Relaxed point defects in K2PtP2 (Cmcm)

Each is one defect in a periodic cell, named by the atoms that it adds and removes. Nearby atoms may have rearranged, and its site needn't be the most stable one. Unless it was free, the lattice is the bulk crystal's, which may come from another functional.

One P vacancy (K20P19Pt10, charge -1), relaxed in r2SCAN+rVV10:
49
Lattice="-3.1108 6.9657 5.9352 -3.1108 -6.9657 5.9352 12.443 0 5.9352" pbc="T T T"
Pt -0.005 -0.008 0.141
Pt 0.027 -0.027 2.865
P 1.046 -1.669 4.364
P 5.163 -1.554 4.445
K -0.014 2.879 4.354
P -1.142 -1.466 4.478
K 3.102 1.018 4.487
Pt 0.129 -0.019 5.868
Pt 6.225 0.017 5.943
K -0.225 -3.04 7.341
K -3.148 -1.053 7.34
P -1.046 1.494 7.341
P 1.952 -5.453 7.39
K 3.094 -1.212 7.4
P 1.136 1.521 7.398
P 5.035 1.504 7.42
P 7.243 1.611 7.43
P 11.361 1.556 7.445
K -3.073 4.011 7.415
K 3.112 4.064 7.417
K -0.059 5.871 7.401
K 6.25 -2.897 7.457
K 9.361 -1.054 7.454
Pt 0.02 -0.056 8.842
Pt 3.114 -6.942 8.893
Pt 6.207 0.036 8.922
K 9.355 1.152 10.241
K -3.067 1.047 10.303
K 0.031 2.895 10.309
K 3.106 -4.046 10.405
P -1.059 -1.588 10.351
P 1.115 -1.542 10.378
P 5.138 -1.539 10.414
P 7.313 -1.494 10.408
K 3.129 1.101 10.361
K 6.264 2.968 10.411
P 4.231 5.47 10.387
P 8.23 5.552 10.376
K 9.337 -4.038 10.493
P -5.147 -1.583 10.483
K 6.247 -5.784 10.567
Pt -0.017 -0.001 11.84
Pt 6.183 0.023 11.908
P 1.019 1.593 13.32
K 6.305 -2.946 13.424
K 3.143 -1.07 13.414
P 5.144 1.556 13.433
P 7.318 1.584 13.351
Pt 6.345 0.055 14.911

One P vacancy (K20P19Pt10, charge -2, atomic moments summing to 0.6 μB), relaxed in r2SCAN+rVV10:
49
Lattice="-3.1108 6.9657 5.9352 -3.1108 -6.9657 5.9352 12.443 0 5.9352" pbc="T T T"
Pt 0.01 0.013 0.099
Pt 0.007 -0.024 2.92
P 1.077 -1.654 4.406
P 5.177 -1.561 4.422
K -0.013 2.895 4.42
P -1.16 -1.536 4.465
K 3.083 1.005 4.514
Pt 0.056 -0.046 5.89
Pt 6.22 0.012 5.935
K -0.29 -3.08 7.316
K -3.157 -1.084 7.345
P 1.978 -5.423 7.399
K 6.263 -2.887 7.447
K 3.053 -1.256 7.382
P -1.069 1.5 7.358
P 1.124 1.501 7.395
P 5.027 1.496 7.408
P 7.253 1.608 7.422
K -3.087 4.04 7.417
K 3.1 4.057 7.42
K -0.078 5.933 7.397
K 9.413 -0.994 7.451
P 11.538 1.638 7.451
Pt -0.004 -0.06 8.849
Pt 3.137 -6.932 8.892
Pt 6.208 0.031 8.912
K -3.095 1.116 10.304
K 3.115 1.079 10.341
K 9.375 1.155 10.25
K 0.027 2.913 10.295
K 3.11 -4.045 10.417
K 9.313 -4.032 10.432
P -1.087 -1.556 10.379
P 1.092 -1.559 10.384
P 5.13 -1.543 10.399
P 7.313 -1.509 10.4
K 6.251 2.957 10.409
P 4.256 5.477 10.383
P 8.236 5.465 10.393
P -5.098 -1.53 10.453
K 6.292 -5.8 10.57
Pt -0.005 0.014 11.847
Pt 6.187 0.012 11.893
P 1.049 1.604 13.321
K 3.164 -1.089 13.437
P 5.13 1.558 13.398
P 7.309 1.559 13.355
K 6.326 -2.97 13.456
Pt 6.275 0.032 14.892

One interstitial K atom (K21P20Pt10, charge +1), relaxed in r2SCAN+rVV10:
51
Lattice="-3.1108 6.9657 5.9352 -3.1108 -6.9657 5.9352 12.443 0 5.9352" pbc="T T T"
Pt 0.007 0.139 2.885
K 3.094 1.527 3.966
P -1.071 -1.436 4.349
P 1.107 -1.363 4.378
P 5.118 -1.358 4.445
K -0.059 3.011 4.353
Pt -0.166 0.159 5.844
Pt 6.285 0.046 6.029
K 2.985 -0.161 6.689
K -0.045 -2.807 7.175
P 2.055 -5.401 7.253
P -2.021 -5.311 7.301
K 6.452 -2.905 7.312
P 11.362 1.661 7.321
K -0.005 5.873 7.347
K -3.175 -1.2 7.379
K 9.434 -1.038 7.398
P -1.293 1.479 7.446
P 0.832 1.839 7.35
K -3.108 4.101 7.411
K 3.099 4.128 7.492
P 7.37 1.444 7.629
P 5.209 1.613 7.599
K 3.324 -2.602 8.192
Pt 0.098 0.034 8.785
Pt 3.115 -6.776 8.903
Pt 6.089 -0.118 8.969
P -1.029 -1.553 10.227
K 9.411 -4.009 10.291
P 1.138 -1.544 10.273
K -3.101 1.061 10.327
K -0.012 2.995 10.306
K 6.268 -5.722 10.375
P 7.339 -1.597 10.404
P -5.149 -1.525 10.403
K 3.132 1.042 10.404
K 9.282 1.15 10.414
P 8.23 5.444 10.392
P 4.184 5.571 10.37
P 5.175 -1.664 10.526
K 6.191 2.944 10.453
K 3.094 -4.05 10.889
Pt 9.322 -6.904 11.825
Pt 0.02 -0.039 11.768
Pt 6.293 -0.047 11.9
P 1.133 1.526 13.207
P 5.129 1.5 13.328
P 7.305 1.563 13.341
K 6.177 -2.931 13.457
K 3.123 -1.066 13.458
Pt 6.237 0.007 14.835

One interstitial Pt atom (K20P20Pt11, charge -2), loosely relaxed in r2SCAN+rVV10:
51
Lattice="-3.1108 6.9657 5.9352 -3.1108 -6.9657 5.9352 12.443 0 5.9352" pbc="T T T"
Pt 0.009 -0.012 2.939
P -1.113 -1.666 4.302
K 3.073 0.966 4.343
P 1.062 -1.607 4.429
P 5.291 -1.418 4.401
K 0.002 2.898 4.558
Pt -0.169 -0.054 5.862
Pt 6.482 0.031 5.925
P -1.548 1.336 7.283
P 0.943 1.361 7.326
K -3.085 4.027 7.344
K -0.007 5.973 7.336
P -1.971 -5.42 7.421
K 6.331 -2.86 7.364
K -0.108 -2.841 7.449
K 3.102 -1.528 7.41
K -3.272 -1.281 7.442
K 9.494 -1.275 7.351
Pt 3.138 1.59 7.396
P 11.391 1.587 7.434
K 3.101 4.458 7.381
P 2.009 -5.213 7.46
P 5.319 1.312 7.462
P 7.727 1.348 7.504
Pt -0.244 0.071 8.85
Pt 3.225 -6.72 8.899
Pt 6.408 -0.088 8.946
K 0.158 3.01 10.065
K 6.212 2.893 10.222
P 4.361 5.52 10.219
K -3.151 1.282 10.26
K 9.333 -4.081 10.353
P 5.175 -1.633 10.38
P -5.124 -1.491 10.359
P 0.962 -1.381 10.377
K 9.335 1.003 10.374
P 8.247 5.458 10.37
K 6.255 -5.689 10.454
P 7.351 -1.679 10.526
P -1.219 -1.443 10.472
K 3.14 0.995 10.455
K 2.934 -3.973 10.644
Pt -0.122 0.257 11.812
Pt 9.323 -6.923 11.856
Pt 6.207 -0.018 11.861
P 5.06 1.535 13.298
P 7.26 1.595 13.289
P 1.061 1.781 13.261
K 6.191 -2.938 13.408
K 3.098 -0.979 13.371
Pt 6.219 0.044 14.805

One interstitial Pt atom (K20P20Pt11, charge -4), loosely relaxed in r2SCAN+rVV10:
51
Lattice="-3.1108 6.9657 5.9352 -3.1108 -6.9657 5.9352 12.443 0 5.9352" pbc="T T T"
Pt -0.073 -0.056 2.907
K 2.921 1.033 4.071
P 1.05 -1.661 4.35
P -1.118 -1.618 4.399
P 5.013 -1.407 4.412
K -0.016 2.943 4.593
Pt 0.045 -0.009 5.867
Pt 6.163 0.011 6.002
Pt 3.758 1.098 7.002
K -3.035 3.945 7.18
K 0.002 5.968 7.16
K 2.902 -1.784 7.321
P -1.481 1.172 7.317
P 1.482 1.346 7.255
P -2.059 -5.44 7.381
P 1.975 -5.298 7.353
K -0.202 -2.874 7.371
K 6.24 -2.856 7.415
K 9.471 -1.289 7.355
P 7.66 1.221 7.418
P 11.323 1.566 7.413
K 3.102 4.15 7.357
K -3.3 -1.369 7.556
P 5.643 1.928 7.825
Pt 0.097 0.035 8.756
Pt 3.098 -6.854 8.88
Pt 6.468 -0.021 9.048
K 0.097 2.935 9.925
K -3.015 1.295 10.16
P -1.028 -1.484 10.323
K 3.218 1.028 10.273
K 6.125 -5.575 10.424
K 9.35 -4.153 10.365
P 5.114 -1.631 10.421
P 1.169 -1.413 10.376
P -4.818 -1.31 10.4
P 4.116 5.518 10.392
P 7.76 5.694 10.378
P 7.288 -1.722 10.507
K 9.342 0.949 10.493
K 2.916 -4.055 10.563
K 6.204 3.033 10.675
Pt -0.02 0.155 11.777
Pt 9.238 6.891 11.832
Pt 6.192 -0.095 11.941
P 5.047 1.519 13.344
P 1.04 1.683 13.323
P 7.259 1.499 13.386
K 3.034 -1.022 13.475
K 6.061 -2.983 13.687
Pt 6.162 -0.076 14.882

One interstitial Pt atom (K20P20Pt11, charge -1, atomic moments summing to 0.5 μB), loosely relaxed in r2SCAN+rVV10:
51
Lattice="-3.1108 6.9657 5.9352 -3.1108 -6.9657 5.9352 12.443 0 5.9352" pbc="T T T"
Pt 0.011 -0.022 2.919
P -1.126 -1.669 4.276
K 3.071 0.962 4.33
P 1.051 -1.628 4.397
P 5.293 -1.427 4.395
K 0.023 2.896 4.516
Pt -0.168 -0.094 5.835
Pt 6.48 0.007 5.918
P 0.953 1.276 7.32
P -1.35 1.446 7.276
K -3.097 4.041 7.33
K -0.02 5.99 7.333
P -2.012 -5.4 7.412
K -0.111 -2.86 7.446
K 6.336 -2.873 7.363
K 3.102 -1.542 7.398
K -3.221 -1.2 7.444
K 9.451 -1.192 7.352
Pt 3.126 1.623 7.395
P 11.361 1.571 7.422
K 3.099 4.482 7.39
P 2.012 -5.211 7.453
P 5.282 1.229 7.472
P 7.55 1.447 7.513
Pt 3.216 -6.719 8.896
Pt -0.246 0.034 8.864
Pt 6.398 -0.12 8.969
K 0.176 2.999 10.089
P 4.363 5.528 10.212
K -3.146 1.29 10.29
K 6.19 2.888 10.259
K 6.249 -5.666 10.424
K 9.33 -4.085 10.353
P 5.193 -1.657 10.409
P -5.123 -1.502 10.366
P 0.955 -1.401 10.387
K 9.331 1.027 10.373
P 8.248 5.449 10.365
P 7.37 -1.672 10.544
P -1.226 -1.444 10.488
K 3.143 0.971 10.463
K 2.919 -3.982 10.629
Pt 9.321 -6.93 11.848
Pt -0.11 0.251 11.817
Pt 6.205 -0.029 11.879
P 5.1 1.548 13.308
P 7.283 1.582 13.299
P 1.067 1.776 13.264
K 6.212 -2.926 13.421
K 3.115 -0.975 13.38
Pt 6.223 0.033 14.811

One interstitial P atom (K20P21Pt10, charge +1), loosely relaxed in r2SCAN+rVV10:
51
Lattice="-3.1108 6.9657 5.9352 -3.1108 -6.9657 5.9352 12.443 0 5.9352" pbc="T T T"
Pt 0.057 0.354 2.941
Pt 6.205 -0.018 3.012
P -1.041 -1.316 4.316
P 1.12 -1.325 4.322
P 5.112 -1.567 4.503
K 3.189 1.241 4.485
K 0.016 3.096 4.977
Pt 0.039 0.043 5.951
Pt 6.24 -0.031 5.973
P -1.641 -5.781 7.052
P 10.971 1.128 7.123
P 2.11 -5.396 7.435
K -0.056 -2.966 7.439
K 9.141 -1.365 7.4
K 3.106 -1.134 7.439
K -3.109 -1.044 7.356
P 5.079 1.48 7.44
P 7.255 1.576 7.426
K -3.072 4.116 7.438
K 6.147 -2.952 7.455
P -1.065 1.491 7.531
P 1.116 1.531 7.526
K 3.219 4.022 7.501
K 0.227 5.731 7.549
P -3.124 -4.4 7.851
Pt 6.256 -0.011 8.922
Pt 0.082 -0.072 8.95
P -5.139 -1.646 10.211
P 8.241 5.316 10.203
K 6.192 -5.957 10.28
K 9.436 -4.019 10.325
K -3.023 0.895 10.296
K 9.308 1.25 10.297
K 6.178 2.905 10.348
K 3.181 -4.073 10.404
P -0.987 -1.624 10.432
P 5.186 -1.57 10.406
P 7.366 -1.537 10.402
K 3.122 1.107 10.42
K -0.064 2.914 10.445
P 4.179 5.384 10.415
P 1.18 -1.582 10.455
Pt 0.043 -0.036 11.911
Pt 6.259 0.01 11.864
K 6.305 -2.996 13.272
K 3.192 -1.175 13.308
P 5.154 1.588 13.315
P 7.333 1.602 13.32
P 1.174 1.458 13.401
Pt 6.234 0.004 14.755
Pt 6.205 -0.056 17.617

One interstitial P atom (K20P21Pt10, charge -1), loosely relaxed in r2SCAN+rVV10:
51
Lattice="-3.1108 6.9657 5.9352 -3.1108 -6.9657 5.9352 12.443 0 5.9352" pbc="T T T"
Pt -0.02 0.016 2.908
K -0.017 2.93 4.302
P -1.074 -1.6 4.353
P 1.1 -1.547 4.368
P 5.145 -1.516 4.468
K 3.093 1.114 4.487
Pt -0.03 -0.03 5.898
Pt 6.249 0.021 5.936
P -2.076 -5.373 7.349
P 2.057 -5.419 7.406
K 0.022 -2.927 7.374
K 6.265 -2.926 7.388
K -3.193 -1.235 7.353
K 3.207 -1.2 7.393
K 9.376 -1.138 7.382
P -1.347 1.233 7.41
P 1.326 1.268 7.353
P 7.381 1.529 7.436
P 11.306 1.549 7.357
P 5.196 1.6 7.411
P -0.047 3.043 7.397
K -3.003 4.009 7.372
K 2.964 4.001 7.407
K -0.023 6.118 7.392
Pt 0.041 -0.048 8.857
Pt 6.21 -0.01 8.877
K 6.228 -5.862 10.337
K 9.341 -4.066 10.304
P 5.149 -1.591 10.347
P 7.328 -1.573 10.336
P -5.126 -1.489 10.31
K -3.072 1.077 10.276
K 3.101 1.074 10.311
K 6.212 2.914 10.349
P 8.254 5.4 10.33
K 3.115 -4.069 10.367
P -1.054 -1.586 10.381
P 1.117 -1.602 10.41
K 9.346 1.077 10.397
P 4.21 5.418 10.394
K 0.012 2.918 10.483
Pt 6.247 -0.02 11.813
Pt 0.024 -0.013 11.855
P 5.038 1.495 13.25
K 6.189 -2.915 13.325
K 3.048 -1.178 13.317
P 1.12 1.539 13.341
P 7.224 1.594 13.289
Pt 0.022 -0.007 14.829
Pt 6.176 0.012 14.767
Pt 6.195 0.013 17.744

One interstitial P atom (K20P21Pt10, charge -3), loosely relaxed in r2SCAN+rVV10:
51
Lattice="-3.1108 6.9657 5.9352 -3.1108 -6.9657 5.9352 12.443 0 5.9352" pbc="T T T"
Pt -0.026 -0.077 2.877
K -0.044 2.972 4.247
P 1.066 -1.663 4.347
P -1.106 -1.638 4.365
P 5.048 -1.45 4.443
K 3.018 1.059 4.411
Pt 0.021 -0.068 5.873
Pt 6.254 -0.004 5.939
K -2.985 3.988 7.138
K 0.002 6.116 7.217
K 9.385 -1.183 7.273
P 1.382 1.241 7.333
P -2.078 -5.432 7.355
P 2.058 -5.368 7.386
K -0.043 -2.938 7.412
K 6.283 -2.928 7.364
K 3.207 -1.249 7.387
P -1.294 1.234 7.359
P 11.302 1.496 7.36
P 5.192 1.563 7.448
P 0.025 3.031 7.357
K 2.997 4.009 7.392
K -3.212 -1.171 7.492
P 7.38 1.468 7.472
Pt 0.066 -0.047 8.845
Pt 6.187 -0.067 8.914
K -2.996 1.363 10.237
K 9.319 -4.129 10.344
P -4.777 -1.25 10.297
K 3.161 1.019 10.336
P 7.85 5.617 10.321
K 6.146 -5.677 10.393
K 3.053 -4.079 10.413
P 5.161 -1.669 10.398
P -1.039 -1.557 10.37
P 1.176 -1.558 10.422
P 7.334 -1.612 10.38
K 9.342 1.002 10.384
K 0.099 2.919 10.446
K 6.222 2.94 10.371
P 4.166 5.41 10.367
Pt 0.019 0.01 11.849
Pt 9.285 6.883 11.771
Pt 6.237 -0.079 11.869
P 5.039 1.498 13.255
P 1.124 1.572 13.349
P 7.219 1.577 13.312
K 3.069 -1.133 13.434
K 6.196 -2.945 13.599
Pt 0.02 0.008 14.817
Pt 6.156 -0.038 14.814

K in place of one Pt atom (K21P20Pt9, charge +1), relaxed in r2SCAN+rVV10:
50
Lattice="-3.1108 6.9657 5.9352 -3.1108 -6.9657 5.9352 12.443 0 5.9352" pbc="T T T"
P -0.969 2.16 1.895
Pt -0.137 0.274 3.022
P 1.035 -1.429 4.31
P 5.08 -1.547 4.424
P -1.143 -1.383 4.392
K 3.133 1.223 4.534
K 0.183 2.996 4.819
Pt 6.193 -0.022 5.901
Pt 0.054 0.002 5.966
P 7.277 1.542 7.347
P 5.112 1.576 7.335
P 2.081 -5.367 7.424
K 6.278 -2.946 7.408
K 0.192 -2.83 7.395
K -3.058 -1.384 7.379
K 3.176 -1.11 7.4
P -1.058 1.489 7.49
P 1.127 1.508 7.498
K -3.136 3.972 7.465
K 3.109 4.052 7.464
K 9.226 -0.974 7.555
K 0.091 6.019 7.59
P -1.943 -4.952 7.823
Pt 6.16 0.038 8.84
Pt 3.112 -6.965 8.902
Pt 0.067 -0.035 8.961
P 8.173 4.952 9.978
K 6.134 -6.017 10.21
K -3.002 0.971 10.246
K 3.119 -4.049 10.338
K 9.364 -3.969 10.338
P 5.1 -1.504 10.304
P 7.285 -1.487 10.311
K 3.051 1.116 10.401
K 9.282 1.389 10.421
K 6.033 2.833 10.408
K -0.054 2.949 10.394
P 4.144 5.369 10.378
P 1.116 -1.572 10.466
P -1.049 -1.541 10.454
Pt 6.174 0.001 11.836
K 9.329 -6.963 11.868
Pt 0.034 0.024 11.901
K 6.046 -2.993 12.985
K 3.093 -1.221 13.27
P 7.369 1.388 13.41
P 1.146 1.548 13.379
P 5.19 1.433 13.491
Pt 6.363 -0.27 14.78
P 7.2 -2.152 15.908

K in place of one Pt atom (K21P20Pt9, charge -1), relaxed in r2SCAN+rVV10:
50
Lattice="-3.1108 6.9657 5.9352 -3.1108 -6.9657 5.9352 12.443 0 5.9352" pbc="T T T"
Pt 0.078 0.071 2.997
P 5.058 -1.553 4.402
P -1.066 -1.497 4.403
P 1.118 -1.511 4.453
K 3.068 1.236 4.5
K 0.033 2.985 4.68
Pt 6.137 -0.012 5.896
Pt -0.025 -0.023 5.985
P 7.242 1.573 7.311
P 2.101 -5.375 7.411
K 0.125 -2.888 7.41
K 6.267 -2.904 7.421
K -3.097 -1.363 7.4
K 3.121 -1.111 7.393
P 5.072 1.572 7.358
K -3.124 4.017 7.364
K 9.302 -0.941 7.517
P -1.119 1.468 7.496
P 1.065 1.525 7.482
K 3.07 4.052 7.456
K 0.042 6.035 7.513
P -2.014 -4.987 7.803
P 11.324 1.858 7.854
Pt 6.204 0.046 8.836
Pt 3.113 -6.964 8.901
Pt 0.022 -0.043 8.966
P -5.099 -1.854 9.947
P 8.239 4.99 10.001
K 6.185 -6.034 10.288
K 3.155 -4.05 10.345
P 5.16 -1.522 10.319
P 7.345 -1.466 10.307
K -3.073 0.944 10.285
K 9.35 -4.014 10.437
P 1.155 -1.568 10.444
K 3.105 1.113 10.407
K 9.325 1.364 10.402
K -0.04 2.906 10.381
K 6.103 2.892 10.393
P 4.126 5.379 10.39
P -1.015 -1.569 10.491
Pt 6.251 0.025 11.816
K -6.218 0.002 11.868
Pt 0.09 0.015 11.906
K 6.194 -2.982 13.123
K 3.157 -1.232 13.304
P 5.108 1.513 13.348
P 7.292 1.499 13.399
P 1.169 1.556 13.4
Pt 6.147 -0.068 14.805

K in place of one P atom (K21P19Pt10, charge +2), relaxed in r2SCAN+rVV10:
50
Lattice="-3.1108 6.9657 5.9352 -3.1108 -6.9657 5.9352 12.443 0 5.9352" pbc="T T T"
Pt -0.322 -0.026 2.925
P 1.118 -1.458 4.287
P 5.118 -1.596 4.495
K -0.158 2.956 4.481
P -1.008 -1.659 4.583
K 3.226 1.103 4.646
Pt 0.113 0.059 5.84
Pt 6.248 -0.007 5.945
Pt 12.093 0.002 6.03
K 0.822 -2.635 7.323
K -3.115 -1.076 7.302
P -1.099 1.528 7.33
P 1.729 -5.671 7.351
K -1.337 -4.855 7.385
K 9.188 -1.273 7.428
P 7.387 1.498 7.406
P 1.073 1.639 7.365
P 5.224 1.626 7.426
K -3.151 4.027 7.418
K 3.191 4.052 7.415
K 0.04 5.471 7.42
K 6.101 -2.958 7.463
K 3.325 -0.846 7.536
P 11.181 1.476 7.463
Pt 0.043 0.015 8.81
Pt 6.259 0.038 8.926
Pt 2.998 6.924 8.887
K -2.989 0.962 10.109
P -0.962 -1.715 10.18
K 9.196 -4.02 10.273
P 1.19 -1.449 10.326
K -0.039 2.896 10.345
P 8.251 5.415 10.331
K 6.128 -5.85 10.393
K 3.125 -4.044 10.404
P 5.11 -1.506 10.397
P 7.282 -1.513 10.413
K 9.255 1.105 10.389
K 3.113 1.232 10.444
K 6.212 2.938 10.395
P 4.176 5.439 10.375
P -5.173 -1.452 10.54
Pt -0.115 -0.084 11.786
Pt 6.173 0.018 11.906
K 6.193 -2.888 13.338
K 3.044 -1.051 13.337
P 0.785 1.558 13.292
P 5.081 1.528 13.4
P 7.259 1.584 13.366
Pt 6.285 0.037 14.899

K in place of one P atom (K21P19Pt10, charge -2), relaxed in r2SCAN+rVV10:
50
Lattice="-3.1108 6.9657 5.9352 -3.1108 -6.9657 5.9352 12.443 0 5.9352" pbc="T T T"
Pt 0.299 0.145 2.825
P 1.038 -1.405 4.35
P 5.163 -1.623 4.479
K -0.121 2.967 4.452
K 3.128 1.005 4.562
P -1.007 -2.149 4.842
Pt -0.092 0.014 5.851
Pt 6.254 0.001 5.946
Pt 12.217 -0.063 6.018
K -1.319 -4.694 7.158
K -3.101 -1.151 7.303
P 1.043 1.588 7.279
K -0.117 5.608 7.342
K 0.848 -2.614 7.38
K 3.303 -0.854 7.445
P -1.182 1.588 7.365
P 5.14 1.636 7.38
P 7.334 1.567 7.413
K 3.089 4.063 7.386
P 1.777 -5.659 7.46
K 6.16 -2.937 7.456
K 9.307 -1.163 7.468
P 11.261 1.505 7.5
K -3.252 4.077 7.531
Pt 0.063 0.087 8.832
Pt 6.219 0.056 8.89
Pt 3.109 6.938 8.923
K -3.12 1.004 10.119
P -0.992 -1.607 10.218
K 9.104 -4.098 10.307
P 5.042 -1.513 10.329
K 9.461 0.889 10.301
K -0.146 2.974 10.296
P 8.151 5.427 10.309
K 3.083 -4.041 10.407
P 7.223 -1.533 10.371
P 1.184 -1.412 10.365
K 3.093 1.268 10.434
K 6.289 2.918 10.411
P 4.235 5.414 10.412
P -5.189 -1.512 10.462
K 6.197 -5.854 10.56
Pt -0.125 0 11.805
Pt 6.108 -0.006 11.858
P 7.242 1.535 13.319
P 0.838 1.625 13.328
K 3.083 -1.107 13.399
P 5.036 1.523 13.361
K 6.275 -2.952 13.465
Pt 6.234 0.017 14.852

K in place of one P atom (K21P19Pt10, charge -4), loosely relaxed in r2SCAN+rVV10:
50
Lattice="-3.1108 6.9657 5.9352 -3.1108 -6.9657 5.9352 12.443 0 5.9352" pbc="T T T"
Pt 0.167 0.133 2.854
P 5.12 -1.595 4.424
P 0.944 -1.388 4.401
K 3.108 0.984 4.438
K -0.1 2.957 4.493
P -1.093 -2.124 4.939
Pt -0.147 0.022 5.934
Pt 6.218 0.041 5.87
Pt 12.154 -0.105 6.007
K -1.377 -4.749 7.171
P 1.044 1.604 7.334
P 7.315 1.62 7.324
P 5.121 1.673 7.319
P 1.481 -5.853 7.421
K 6.193 -2.954 7.404
K -3.07 -1.148 7.424
K 9.234 -1.107 7.405
K 3.275 -0.819 7.422
K 3.068 4.124 7.398
K 0.795 -2.647 7.464
P 11.186 1.495 7.467
P -1.162 1.64 7.452
K -0.24 5.463 7.45
K -3.319 4.068 7.613
Pt 6.227 0.104 8.83
Pt 3.095 -6.917 8.86
Pt 0.071 0.137 8.929
K 3.097 -4.04 10.188
K 9.087 -4.125 10.321
P -0.961 -1.618 10.293
P 5.058 -1.457 10.286
P 7.236 -1.519 10.293
K -3.074 0.909 10.303
K 9.444 0.909 10.319
P 8.124 5.343 10.295
K 6.178 -5.92 10.373
P 1.203 -1.389 10.412
K 6.238 2.905 10.433
P 4.19 5.404 10.371
P -5.202 -1.553 10.489
K 3.087 1.264 10.545
K -0.159 2.98 10.578
Pt 6.171 -0.021 11.848
Pt 0.011 0.091 11.907
K 3.19 -1.291 13.369
P 1.411 1.361 13.373
P 7.368 1.442 13.356
P 5.14 1.519 13.355
K 6.3 -2.957 13.455
Pt 6.215 -0.014 14.875

K in place of one P atom (K21P19Pt10, charge +1, atomic moments summing to 0.5 μB), relaxed in r2SCAN+rVV10:
50
Lattice="-3.1108 6.9657 5.9352 -3.1108 -6.9657 5.9352 12.443 0 5.9352" pbc="T T T"
Pt -0.126 -0.023 2.932
P 1.14 -1.514 4.345
P 5.135 -1.596 4.484
K -0.148 2.945 4.455
P -1.027 -1.675 4.59
K 3.176 1.064 4.598
Pt 0.074 0.055 5.841
Pt 6.238 0.002 5.942
Pt 12.127 -0.062 6.104
P 1.745 -5.659 7.341
K -1.384 -4.805 7.327
K 0.753 -2.644 7.317
K -3.112 -1.07 7.279
P -1.108 1.529 7.333
P 1.066 1.638 7.355
P 5.144 1.598 7.414
P 7.317 1.557 7.409
K 3.167 4.064 7.406
K -0.039 5.524 7.415
K 6.129 -2.951 7.457
K 9.211 -1.226 7.454
K 3.292 -0.897 7.488
P 11.141 1.444 7.516
K -3.154 4.009 7.463
Pt 0.048 0.017 8.809
Pt 6.229 0.043 8.911
Pt 3.006 6.934 8.881
K -3.001 0.939 10.135
P -0.961 -1.703 10.191
K 9.196 -4.042 10.306
P 1.196 -1.454 10.321
K 9.306 1.074 10.331
K -0.022 2.895 10.334
P 8.197 5.513 10.315
K 3.108 -4.05 10.404
P 5.104 -1.517 10.385
P 7.277 -1.502 10.396
K 3.126 1.22 10.422
K 6.252 2.958 10.396
P 4.193 5.458 10.374
K 6.147 -5.82 10.473
P -5.21 -1.509 10.538
Pt -0.084 -0.073 11.783
Pt 6.159 0.022 11.888
P 0.804 1.57 13.292
P 7.279 1.576 13.337
K 6.238 -2.899 13.379
K 3.082 -1.043 13.365
P 5.101 1.536 13.405
Pt 6.338 0.043 14.891

K in place of one P atom (K21P19Pt10, charge -1, atomic moments summing to 0.6 μB), relaxed in r2SCAN+rVV10:
50
Lattice="-3.1108 6.9657 5.9352 -3.1108 -6.9657 5.9352 12.443 0 5.9352" pbc="T T T"
Pt 0.318 0.135 2.833
P 1.048 -1.442 4.349
K -0.14 2.954 4.442
P 5.162 -1.619 4.476
K 3.128 1.006 4.543
P -1.032 -2.091 4.831
Pt -0.087 -0.004 5.842
Pt 6.247 -0.002 5.941
Pt 12.2 -0.054 6.054
K -1.329 -4.66 7.169
K -3.12 -1.16 7.306
P 0.998 1.612 7.271
P 1.794 -5.631 7.434
K 0.842 -2.611 7.367
K 3.291 -0.843 7.441
P -1.19 1.539 7.356
P 5.137 1.629 7.383
P 7.319 1.565 7.402
K 3.091 4.06 7.385
K -0.11 5.621 7.352
K 6.161 -2.936 7.452
K 9.303 -1.159 7.479
P 11.261 1.508 7.527
K -3.243 4.075 7.539
Pt 0.057 0.07 8.829
Pt 6.22 0.052 8.887
Pt 3.082 6.929 8.909
K -3.106 1.008 10.129
P -0.99 -1.616 10.229
K 9.104 -4.097 10.312
P 5.045 -1.515 10.332
K 9.451 0.879 10.3
K -0.112 2.952 10.311
P 8.169 5.465 10.329
K 3.08 -4.046 10.404
P 7.22 -1.532 10.366
P 1.178 -1.412 10.354
K 3.103 1.265 10.434
K 6.307 2.921 10.406
P 4.228 5.423 10.404
K 6.192 -5.843 10.547
P -5.197 -1.508 10.487
Pt -0.11 -0.017 11.815
Pt 6.111 -0.013 11.858
P 7.253 1.526 13.309
P 0.852 1.602 13.327
K 6.267 -2.946 13.449
K 3.087 -1.087 13.402
P 5.067 1.528 13.365
Pt 6.262 0.014 14.856

K in place of one P atom (K21P19Pt10, charge -3, atomic moments summing to 0.6 μB), loosely relaxed in r2SCAN+rVV10:
50
Lattice="-3.1108 6.9657 5.9352 -3.1108 -6.9657 5.9352 12.443 0 5.9352" pbc="T T T"
Pt 0.183 0.114 2.878
P 5.13 -1.58 4.422
P 0.965 -1.437 4.41
K 3.118 0.991 4.421
K -0.116 2.949 4.484
P -1.108 -2.073 4.936
Pt -0.122 0.014 5.924
Pt 6.222 0.048 5.865
Pt 12.11 -0.106 6.073
K -1.393 -4.733 7.18
P 1.018 1.62 7.326
P 7.304 1.617 7.33
P 5.126 1.667 7.323
P 1.467 -5.866 7.391
K 6.179 -2.955 7.398
K -3.072 -1.15 7.43
K 9.213 -1.118 7.423
K 3.264 -0.805 7.425
P -1.169 1.605 7.441
K 3.078 4.126 7.38
K 0.818 -2.669 7.451
P 11.178 1.489 7.522
K -0.227 5.448 7.452
K -3.304 4.052 7.632
Pt 3.079 -6.921 8.841
Pt 6.216 0.099 8.836
Pt 0.068 0.115 8.914
K 3.091 -4.041 10.175
K 6.165 -5.9 10.344
K 9.087 -4.119 10.326
P -0.963 -1.633 10.277
P 5.051 -1.454 10.3
P 7.225 -1.522 10.297
K -3.056 0.912 10.305
K 9.434 0.882 10.338
P 8.14 5.412 10.311
P 1.199 -1.394 10.399
K 6.261 2.91 10.429
P 4.192 5.42 10.364
P -5.228 -1.552 10.531
K 3.098 1.261 10.55
K -0.114 2.966 10.579
Pt 6.171 -0.013 11.851
Pt 0.012 0.087 11.889
K 3.179 -1.267 13.342
P 7.387 1.442 13.347
K 6.293 -2.939 13.418
P 1.394 1.366 13.361
P 5.164 1.53 13.365
Pt 6.253 -0.01 14.88
